Relaxed structures: F-43m ThNiSn(110) on F-43m InP(110)

3 cells of ThNiSn(110) on 4 of InP(110), with [1-1-2] along [1-10]; the film is strained by +3.9% and +3.9% in the plane and −3.1% along its normal. The learned potential PET-MAD placed the film on the substrate, for up to three pairs of terminations. DFT then relaxed up to 6 Å on each side of the interface, with the rest of the substrate held and the rest of the film rigid, and the same atoms of each slab alone.

The interface (44 In, 30 Ni, 44 P, 30 Sn and 30 Th atoms), relaxed in r2SCAN+rVV10:
178
Lattice="8.3241 0 0 0 11.772 0 0 0 57.6" pbc="T T F"
P 2.079 4.235 7.093
P 6.241 4.235 7.093
P 2.079 10.121 7.093
P 6.241 10.121 7.093
In 4.16 5.468 7.754
In 8.322 5.468 7.754
In 4.16 11.354 7.754
In 8.322 11.354 7.754
In 2.084 2.93 9.313
In 6.246 2.93 9.313
In 2.084 8.816 9.313
In 6.246 8.816 9.313
P 0.002 1.466 9.413
P 4.164 1.466 9.413
P 0.002 7.352 9.413
P 4.164 7.352 9.413
P 2.082 4.383 11.447
P 6.244 4.383 11.447
P 2.082 10.269 11.447
P 6.244 10.269 11.447
In 0.002 5.865 11.507
In 4.164 5.865 11.507
In 0.002 11.752 11.507
In 4.164 11.752 11.507
P 0 1.472 13.553
P 4.162 1.472 13.553
In 2.081 2.943 13.553
In 6.243 2.943 13.553
P 0 7.358 13.553
P 4.162 7.358 13.553
In 2.081 8.829 13.553
In 6.243 8.829 13.553
In 0 0 15.634
In 4.162 0 15.634
P 2.081 4.415 15.634
P 6.243 4.415 15.634
In 0 5.886 15.634
In 4.162 5.886 15.634
P 2.081 10.3 15.634
P 6.243 10.3 15.634
P 0 1.472 17.715
P 4.162 1.472 17.715
In 2.081 2.943 17.715
In 6.243 2.943 17.715
P 0 7.358 17.715
P 4.162 7.358 17.715
In 2.081 8.829 17.715
In 6.243 8.829 17.715
In 0 0 19.796
In 4.162 0 19.796
P 2.081 4.415 19.796
P 6.243 4.415 19.796
In 0 5.886 19.796
In 4.162 5.886 19.796
P 2.081 10.3 19.796
P 6.243 10.3 19.796
P 0 1.472 21.877
P 4.162 1.472 21.877
In 2.081 2.943 21.877
In 6.243 2.943 21.877
P 0 7.358 21.877
P 4.162 7.358 21.877
In 2.081 8.829 21.877
In 6.243 8.829 21.877
P 6.237 4.488 23.936
In 0.048 5.872 23.931
In 8.255 11.668 23.887
In 4.201 11.768 23.933
P 2.108 4.381 23.983
In 4.14 5.934 24.007
P 6.191 10.19 24.014
P 2.101 10.333 23.967
P 8.152 1.468 25.844
P 0.141 7.499 25.904
P 4.223 1.464 25.993
In 2.012 2.742 25.96
In 6.182 3.114 26.072
In 6.236 8.694 26.12
P 4.078 7.282 26.217
In 2.2 9.021 26.155
In 0.211 6.031 27.889
P 6.198 4.771 28.085
In 4.463 0.173 28.181
In 8.02 0.555 28.173
P 1.784 3.834 28.196
In 3.693 5.566 28.216
P 6.355 10.135 28.262
P 2.345 10.284 28.396
Th 4.706 8.441 30.054
Th 7.875 3.95 30.213
Ni 5.22 4.876 30.257
Sn 1.815 6.656 30.251
Th 2.095 0.458 30.409
Sn 5.034 2.18 30.358
Ni 2.02 9.291 30.461
Ni 7.691 1.193 30.606
Sn 7.745 10.198 30.554
Sn 6.189 6.193 32.347
Th 3.457 4.248 32.437
Ni 6.072 9.093 32.389
Ni 0.738 5.239 32.518
Ni 3.464 1.402 32.602
Sn 3.384 10.086 32.556
Th 6.123 0.255 32.676
Sn 0.684 2.27 32.668
Th 0.566 8.13 32.675
Th 2.04 0.313 34.799
Ni 7.616 1.316 34.799
Sn 4.824 2.281 34.797
Th 7.589 4.237 34.799
Ni 4.841 5.24 34.799
Sn 2.049 6.205 34.797
Th 4.814 8.161 34.799
Ni 2.067 9.164 34.799
Sn 7.598 10.129 34.797
Th 6.202 0.313 37.041
Ni 3.454 1.316 37.041
Sn 0.662 2.281 37.039
Th 3.427 4.237 37.041
Ni 0.679 5.24 37.041
Sn 6.211 6.205 37.039
Th 0.652 8.161 37.041
Ni 6.229 9.164 37.041
Sn 3.436 10.129 37.039
Th 2.04 0.313 39.284
Ni 7.616 1.316 39.284
Sn 4.824 2.281 39.281
Th 7.589 4.237 39.284
Ni 4.841 5.24 39.284
Sn 2.049 6.205 39.281
Th 4.814 8.161 39.284
Ni 2.067 9.164 39.284
Sn 7.598 10.129 39.281
Th 6.202 0.313 41.526
Ni 3.454 1.316 41.526
Sn 0.662 2.281 41.523
Th 3.427 4.237 41.526
Ni 0.679 5.24 41.526
Sn 6.211 6.205 41.523
Th 0.652 8.161 41.526
Ni 6.229 9.164 41.526
Sn 3.436 10.129 41.523
Th 2.04 0.313 43.768
Ni 7.616 1.316 43.768
Sn 4.824 2.281 43.766
Th 7.589 4.237 43.768
Ni 4.841 5.24 43.768
Sn 2.049 6.205 43.766
Th 4.814 8.161 43.768
Ni 2.067 9.164 43.768
Sn 7.598 10.129 43.766
Th 6.202 0.313 46.01
Ni 3.454 1.316 46.01
Sn 0.662 2.281 46.008
Th 3.427 4.237 46.01
Ni 0.679 5.24 46.01
Sn 6.211 6.205 46.008
Th 0.652 8.161 46.01
Ni 6.229 9.164 46.01
Sn 3.436 10.129 46.008
Sn 4.855 2.304 48.25
Sn 2.08 6.228 48.25
Sn 7.629 10.152 48.25
Th 2.059 0.329 48.298
Ni 7.578 1.29 48.28
Th 7.608 4.253 48.298
Ni 4.803 5.214 48.28
Th 4.834 8.177 48.298
Ni 2.028 9.138 48.28
Ni 3.417 1.301 50.267
Ni 0.642 5.225 50.267
Ni 6.191 9.149 50.267
Th 6.227 0.335 50.404
Th 3.452 4.259 50.404
Th 0.677 8.183 50.404
Sn 0.773 2.367 50.509
Sn 6.322 6.291 50.509
Sn 3.548 10.215 50.509

The strained slab of F-43m ThNiSn(110) alone (30 Ni, 30 Sn and 30 Th atoms), relaxed in r2SCAN+rVV10:
90
Lattice="8.3241 0 0 0 11.772 0 0 0 33.6" pbc="T T F"
Sn 4.944 2.366 6.697
Sn 2.169 6.29 6.697
Sn 7.718 10.214 6.697
Th 2.059 0.333 6.783
Th 7.609 4.258 6.783
Th 4.834 8.181 6.783
Ni 7.637 1.334 7.005
Ni 4.863 5.258 7.005
Ni 2.087 9.183 7.005
Th 6.202 0.314 8.931
Ni 3.368 1.248 8.88
Th 3.428 4.238 8.931
Ni 0.593 5.172 8.88
Th 0.653 8.162 8.931
Ni 6.143 9.096 8.88
Sn 0.684 2.303 8.972
Sn 6.234 6.227 8.972
Sn 3.459 10.151 8.972
Th 2.022 0.302 11.2
Ni 7.598 1.305 11.199
Sn 4.806 2.27 11.197
Th 7.571 4.226 11.2
Ni 4.824 5.229 11.199
Sn 2.031 6.194 11.197
Th 4.797 8.15 11.2
Ni 2.049 9.153 11.199
Sn 7.581 10.118 11.197
Th 6.184 0.302 13.442
Ni 3.436 1.305 13.442
Sn 0.644 2.27 13.439
Th 3.409 4.226 13.442
Ni 0.662 5.229 13.442
Sn 6.193 6.194 13.439
Th 0.635 8.15 13.442
Ni 6.211 9.153 13.442
Sn 3.419 10.118 13.439
Th 2.022 0.302 15.684
Ni 7.598 1.305 15.684
Sn 4.806 2.27 15.681
Th 7.571 4.226 15.684
Ni 4.824 5.229 15.684
Sn 2.031 6.194 15.681
Th 4.797 8.15 15.684
Ni 2.049 9.153 15.684
Sn 7.581 10.118 15.681
Th 6.184 0.302 17.926
Ni 3.436 1.305 17.926
Sn 0.644 2.27 17.924
Th 3.409 4.226 17.926
Ni 0.662 5.229 17.926
Sn 6.193 6.194 17.924
Th 0.635 8.15 17.926
Ni 6.211 9.153 17.926
Sn 3.419 10.118 17.924
Th 2.022 0.302 20.168
Ni 7.598 1.305 20.168
Sn 4.806 2.27 20.166
Th 7.571 4.226 20.168
Ni 4.824 5.229 20.168
Sn 2.031 6.194 20.166
Th 4.797 8.15 20.168
Ni 2.049 9.153 20.168
Sn 7.581 10.118 20.166
Th 6.184 0.302 22.411
Ni 3.436 1.305 22.41
Sn 0.644 2.27 22.408
Th 3.409 4.226 22.411
Ni 0.662 5.229 22.41
Sn 6.193 6.194 22.408
Th 0.635 8.15 22.411
Ni 6.211 9.153 22.41
Sn 3.419 10.118 22.408
Sn 4.837 2.293 24.65
Sn 2.062 6.217 24.65
Sn 7.612 10.141 24.65
Th 2.041 0.319 24.698
Ni 7.56 1.279 24.68
Th 7.591 4.242 24.698
Ni 4.785 5.203 24.68
Th 4.816 8.166 24.698
Ni 2.011 9.127 24.68
Ni 3.399 1.29 26.667
Ni 0.624 5.214 26.667
Ni 6.174 9.138 26.667
Th 6.209 0.324 26.804
Th 3.434 4.248 26.804
Th 0.66 8.172 26.804
Sn 0.755 2.356 26.909
Sn 6.305 6.28 26.909
Sn 3.53 10.204 26.909
